Relaxed crystal structures

Co12P7 (P-6), relaxed in r2SCAN:
{"group": "P-6", "cell": {"a": 8.349, "c": 3.325}, "sites": [["Co", "3j", 0.0097, 0.265, 0], ["Co", "3j", 0.1332, 0.6315, 0], ["Co", "3k", 0.192, 0.1928, 0.5], ["Co", "3k", 0.5276, 0.1351, 0.5], ["P", "1a", 0, 0, 0], ["P", "3j", 0.4421, 0.2806, 0], ["P", "3k", 0.1579, 0.4477, 0.5]]}

Co3P (Pnma), relaxed in r2SCAN:
{"group": "Pnma", "cell": {"a": 5.289, "b": 6.753, "c": 4.835}, "sites": [["Co", "8d", 0.1839, 0.0483, 0.3253], ["Co", "4c", -0.0058, 0.25, 0.907], ["P", "4c", 0.8894, 0.25, 0.4674]]}

Co3P (Cmcm), relaxed in r2SCAN:
{"group": "Cmcm", "cell": {"a": 4.796, "b": 8.751, "c": 3.979}, "sites": [["Co", "4c", 0, 0.1656, 0.25], ["Co", "8g", 0.2407, 0.4184, 0.25], ["P", "4c", 0, 0.6785, 0.25]]}

Co3P (I-4), relaxed in PBE:
{"group": "I-4", "cell": {"a": 8.871, "c": 4.377}, "sites": [["Co", "8g", 0.0811, 0.1065, 0.2309], ["Co", "8g", 0.3631, 0.0331, 0.9707], ["Co", "8g", 0.1677, 0.2179, 0.75], ["P", "8g", 0.2914, 0.0473, 0.4823]]}

Co2NiP (I-4), relaxed in r2SCAN:
{"group": "I-4", "cell": {"a": 8.838, "c": 4.412}, "sites": [["Co", "8g", 0.0805, 0.106, 0.2235], ["Ni", "8g", 0.3629, 0.0363, 0.9739], ["Co", "8g", 0.1593, 0.213, 0.7449], ["P", "8g", 0.2931, 0.0539, 0.4819]]}
